Relaxed surfaces of NbN (Fm-3m)

Miller indices refer to the conventional cell with roughly a = 4.4 Å. A slab's termination, or an adsorbate's site, needn't be the most stable one. Unless it was free, the lattice is the bulk crystal's, which may come from another functional.

A (100) slab (4 N and 4 Nb atoms), relaxed in RPBE with the first 4 atoms held:
8
Lattice="3.1408 0 0 0 3.1408 0 0 0 21.4427" pbc="T T F"
N 0 0 9.611
Nb 1.57 1.57 9.611
Nb 0 0 11.832
N 1.57 1.57 11.832
N 1.57 1.57 7.236
Nb 0 0 7.548
Nb 1.57 1.57 13.895
N 0 0 14.206

A (100) slab (4 N and 4 Nb atoms), relaxed in RPBE with the first 4 atoms held:
8
Lattice="3.1408 0 0 0 3.1408 0 0 0 21.4427" pbc="T T F"
N 1.57 1.57 5.986
Nb 0 0 6.298
N 0 0 8.361
Nb 1.57 1.57 8.361
N 1.57 1.57 10.592
Nb 0 0 10.722
Nb 1.57 1.57 12.701
N 0 0 13.022

A (100) slab with H added as an adsorbate (1 H, 16 N and 16 Nb atoms), relaxed in RPBE with the first 16 atoms held:
33
Lattice="6.2817 0 0 0 6.2817 0 0 0 21.4427" pbc="T T F"
N 1.57 1.57 5.986
N 4.711 1.57 5.986
N 1.57 4.711 5.986
N 4.711 4.711 5.986
Nb 0 0 6.298
Nb 3.141 0 6.298
Nb 0 3.141 6.298
Nb 3.141 3.141 6.298
N 0 0 8.361
N 3.141 0 8.361
Nb 1.57 1.57 8.361
Nb 4.711 1.57 8.361
N 0 3.141 8.361
N 3.141 3.141 8.361
Nb 1.57 4.711 8.361
Nb 4.711 4.711 8.361
N 1.57 4.711 10.522
N 1.57 1.57 10.613
N 4.711 1.57 10.635
N 4.711 4.711 10.613
Nb 0.044 3.185 10.793
Nb 3.096 3.185 10.793
Nb 0.044 6.237 10.793
Nb 3.096 6.237 10.793
Nb 4.711 1.57 12.74
Nb 1.57 1.57 12.752
Nb 4.711 4.711 12.752
Nb 1.57 4.711 12.927
N 3.152 0.011 13.031
N 6.271 0.011 13.031
N 3.152 3.13 13.031
N 6.271 3.13 13.031
H 1.57 4.711 14.731

A (100) slab (16 N and 16 Nb atoms), relaxed in RPBE with the first 16 atoms held:
32
Lattice="6.2817 0 0 0 6.2817 0 0 0 21.4427" pbc="T T F"
N 1.57 1.57 5.986
N 4.711 1.57 5.986
N 1.57 4.711 5.986
N 4.711 4.711 5.986
Nb 0 0 6.298
Nb 3.141 0 6.298
Nb 0 3.141 6.298
Nb 3.141 3.141 6.298
N 0 0 8.361
N 3.141 0 8.361
Nb 1.57 1.57 8.361
Nb 4.711 1.57 8.361
N 0 3.141 8.361
N 3.141 3.141 8.361
Nb 1.57 4.711 8.361
Nb 4.711 4.711 8.361
N 1.57 1.57 10.61
N 4.711 1.57 10.61
N 1.57 4.711 10.61
N 4.711 4.711 10.61
Nb 0 0 10.765
Nb 3.141 0 10.765
Nb 0 3.141 10.765
Nb 3.141 3.141 10.765
Nb 1.57 1.57 12.739
Nb 4.711 1.57 12.739
Nb 1.57 4.711 12.739
Nb 4.711 4.711 12.739
N 0 0 13.05
N 3.141 0 13.05
N 0 3.141 13.05
N 3.141 3.141 13.05

A (100) slab with N added as an adsorbate (17 N and 16 Nb atoms), relaxed in RPBE with the first 16 atoms held:
33
Lattice="6.2817 0 0 0 6.2817 0 0 0 21.4427" pbc="T T F"
N 1.57 1.57 5.986
N 4.711 1.57 5.986
N 1.57 4.711 5.986
N 4.711 4.711 5.986
Nb 0 0 6.298
Nb 3.141 0 6.298
Nb 0 3.141 6.298
Nb 3.141 3.141 6.298
N 0 0 8.361
N 3.141 0 8.361
Nb 1.57 1.57 8.361
Nb 4.711 1.57 8.361
N 0 3.141 8.361
N 3.141 3.141 8.361
Nb 1.57 4.711 8.361
Nb 4.711 4.711 8.361
N 1.472 1.584 10.602
N 4.809 1.584 10.602
Nb 3.141 3.05 10.621
N 1.673 4.743 10.602
N 4.609 4.743 10.602
Nb 0 3.263 10.697
Nb 0 6.211 10.664
Nb 3.141 0.118 10.762
Nb 1.523 1.53 12.766
Nb 4.759 1.53 12.766
N 3.141 3.136 12.785
Nb 1.521 4.74 12.772
Nb 4.761 4.74 12.772
N 0 3.142 12.902
N 3.141 6.276 13.029
N 0 0.672 13.956
N 0 5.588 13.973

A (100) slab with H added as an adsorbate (1 H, 16 N and 16 Nb atoms), relaxed in RPBE with the first 16 atoms held:
33
Lattice="6.2817 0 0 0 6.2817 0 0 0 21.4427" pbc="T T F"
N 1.57 1.57 5.986
N 4.711 1.57 5.986
N 1.57 4.711 5.986
N 4.711 4.711 5.986
Nb 0 0 6.298
Nb 3.141 0 6.298
Nb 0 3.141 6.298
Nb 3.141 3.141 6.298
N 0 0 8.361
N 3.141 0 8.361
Nb 1.57 1.57 8.361
Nb 4.711 1.57 8.361
N 0 3.141 8.361
N 3.141 3.141 8.361
Nb 1.57 4.711 8.361
Nb 4.711 4.711 8.361
N 4.582 4.715 10.522
N 1.462 1.574 10.595
N 4.919 1.568 10.571
N 1.751 4.711 10.582
Nb 3.204 0.142 10.71
Nb 3.205 2.998 10.679
Nb 0.001 3.318 10.665
Nb 0.004 6.109 10.694
Nb 1.571 1.517 12.666
Nb 4.66 1.567 12.667
Nb 1.55 4.728 12.664
Nb 4.76 4.762 12.846
N 0.014 3.12 12.888
N 3.123 3.138 12.894
N 0.008 0.036 12.969
N 3.133 6.268 12.964
H 4.8 4.718 14.66

A (100) slab with H added as an adsorbate (1 H, 16 N and 16 Nb atoms), relaxed in RPBE with the first 16 atoms held:
33
Lattice="6.2817 0 0 0 6.2817 0 0 0 21.4427" pbc="T T F"
N 1.57 1.57 5.986
N 4.711 1.57 5.986
N 1.57 4.711 5.986
N 4.711 4.711 5.986
Nb 0 0 6.298
Nb 3.141 0 6.298
Nb 0 3.141 6.298
Nb 3.141 3.141 6.298
N 0 0 8.361
N 3.141 0 8.361
Nb 1.57 1.57 8.361
Nb 4.711 1.57 8.361
N 0 3.141 8.361
N 3.141 3.141 8.361
Nb 1.57 4.711 8.361
Nb 4.711 4.711 8.361
N 1.457 1.594 10.608
N 4.825 1.594 10.608
Nb 3.141 3.026 10.634
N 1.668 4.742 10.62
N 4.614 4.742 10.62
Nb 3.141 0.135 10.72
Nb 0 3.257 10.726
Nb 0 6.215 10.661
Nb 1.471 1.488 12.72
Nb 4.811 1.488 12.72
N 3.141 3.149 12.727
Nb 1.491 4.803 12.726
Nb 4.791 4.803 12.726
N 3.141 0.004 13.011
N 0 3.161 13.016
N 0 6.274 13.68
H 0 6.26 14.717

A (100) slab (16 N and 16 Nb atoms), relaxed in RPBE with the first 16 atoms held:
32
Lattice="6.2817 0 0 0 6.2817 0 0 0 21.4427" pbc="T T F"
N 1.57 1.57 5.986
N 4.711 1.57 5.986
N 1.57 4.711 5.986
N 4.711 4.711 5.986
Nb 0 0 6.298
Nb 3.141 0 6.298
Nb 0 3.141 6.298
Nb 3.141 3.141 6.298
N 0 0 8.361
N 3.141 0 8.361
Nb 1.57 1.57 8.361
Nb 4.711 1.57 8.361
N 0 3.141 8.361
N 3.141 3.141 8.361
Nb 1.57 4.711 8.361
Nb 4.711 4.711 8.361
N 1.404 1.569 10.578
N 4.875 1.571 10.58
N 1.734 4.713 10.579
N 4.545 4.711 10.578
Nb 3.14 0.167 10.672
Nb 3.139 2.975 10.665
Nb -0.001 3.307 10.665
Nb 6.28 6.115 10.672
Nb 1.601 1.56 12.659
Nb 4.685 1.554 12.66
Nb 1.54 4.725 12.659
Nb 4.737 4.723 12.658
N 0 3.13 12.946
N 3.14 3.151 12.947
N 0 0.019 12.977
N 3.14 6.263 12.977
